Relaxed structures: P63/mmc NbSe2(0001) on R3m Sb2TeSe2(0001)

4 cells of NbSe2(0001) on 3 of Sb2TeSe2(0001), with [2-1-10] along [10-10]; the film is strained by +2.8% and +2.8% in the plane and −1.7% along its normal. The learned potential PET-MAD placed the film on the substrate, for up to three pairs of terminations. DFT then relaxed up to 6 Å on each side of the interface, with the rest of the substrate held and the rest of the film rigid, and the same atoms of each slab alone.

The interface (8 Nb, 18 Sb, 34 Se and 9 Te atoms), relaxed in r2SCAN+rVV10:
69
Lattice="0 7.1247 0 -6.1702 -3.5624 0 0 0 53.76" pbc="T T F"
Se -6.165 -1.188 7.166
Se -4.108 2.375 7.166
Se -2.052 5.937 7.166
Sb -4.111 0 8.661
Sb -6.168 3.562 8.661
Sb -2.054 3.562 8.661
Se -6.165 1.19 10.492
Se -2.051 1.19 10.492
Se -4.108 4.752 10.492
Sb -2.057 -1.187 12.34
Sb -4.114 2.375 12.34
Sb 0 2.375 12.34
Te -4.114 0 14.11
Te 0 0 14.11
Te -2.057 3.562 14.11
Se -4.114 -2.375 17.098
Se -2.057 1.187 17.098
Se 0 4.75 17.098
Sb -2.057 -1.187 18.605
Sb -4.114 2.375 18.605
Sb 0 2.375 18.605
Se -4.114 0 20.412
Se 0 0 20.412
Se -2.057 3.562 20.412
Sb -4.114 -2.375 22.259
Sb -2.057 1.187 22.259
Sb 0 4.75 22.259
Te -2.057 -1.187 24.029
Te -4.114 2.375 24.029
Te 0 2.375 24.029
Se -4.114 0 27.017
Se 0 0 27.017
Se -2.057 3.562 27.017
Sb -4.114 -2.375 28.524
Sb -2.057 1.187 28.524
Sb 0 4.75 28.524
Se -6.155 -1.196 30.331
Se -2.058 -1.168 30.327
Se -4.129 2.366 30.329
Sb -4.115 0 32.192
Sb 0.001 0 32.192
Sb -2.057 3.563 32.177
Te -2.056 1.22 33.947
Te -4.09 4.736 33.952
Te -0.025 4.734 33.951
Se -2.096 3.684 37.181
Se -5.202 -1.659 37.287
Se -2.086 0.104 37.29
Se -5.17 1.926 37.284
Nb -4.156 0.123 38.9
Nb -1.127 1.974 38.895
Nb -4.065 3.687 38.895
Nb -1.107 5.379 38.895
Se -5.193 -1.666 40.497
Se -2.081 0.12 40.5
Se -5.182 1.923 40.5
Se -2.096 3.687 40.582
Se -3.122 -1.648 43.529
Se -0.037 0.133 43.529
Se -3.122 1.914 43.529
Se -0.037 3.695 43.529
Nb -4.149 0.133 45.137
Nb -1.064 1.914 45.137
Nb -4.149 3.695 45.137
Nb -1.064 5.476 45.137
Se -3.123 -1.65 46.77
Se -0.038 0.131 46.77
Se -3.123 1.912 46.77
Se -0.038 3.693 46.77

The strained slab of P63/mmc NbSe2(0001) alone (8 Nb and 16 Se atoms), relaxed in r2SCAN+rVV10:
24
Lattice="0 7.1247 0 -6.1702 -3.5624 0 0 0 22.4" pbc="T T F"
Se -2.094 3.689 6.338
Se -5.194 -1.662 6.401
Se -2.083 0.136 6.403
Se -5.188 1.913 6.427
Nb -4.141 0.095 8.036
Nb -1.098 1.965 8.032
Nb -4.075 3.71 8.035
Nb -1.132 5.414 8.033
Se -5.195 -1.663 9.649
Se -2.079 0.138 9.647
Se -5.188 1.916 9.624
Se -2.092 3.688 9.709
Se -3.126 -1.645 12.651
Se -0.041 0.136 12.651
Se -3.126 1.917 12.651
Se -0.041 3.698 12.651
Nb -4.154 0.136 14.259
Nb -1.069 1.917 14.259
Nb -4.154 3.698 14.259
Nb -1.069 5.479 14.259
Se -3.128 -1.647 15.892
Se -0.043 0.134 15.892
Se -3.128 1.915 15.892
Se -0.043 3.696 15.892
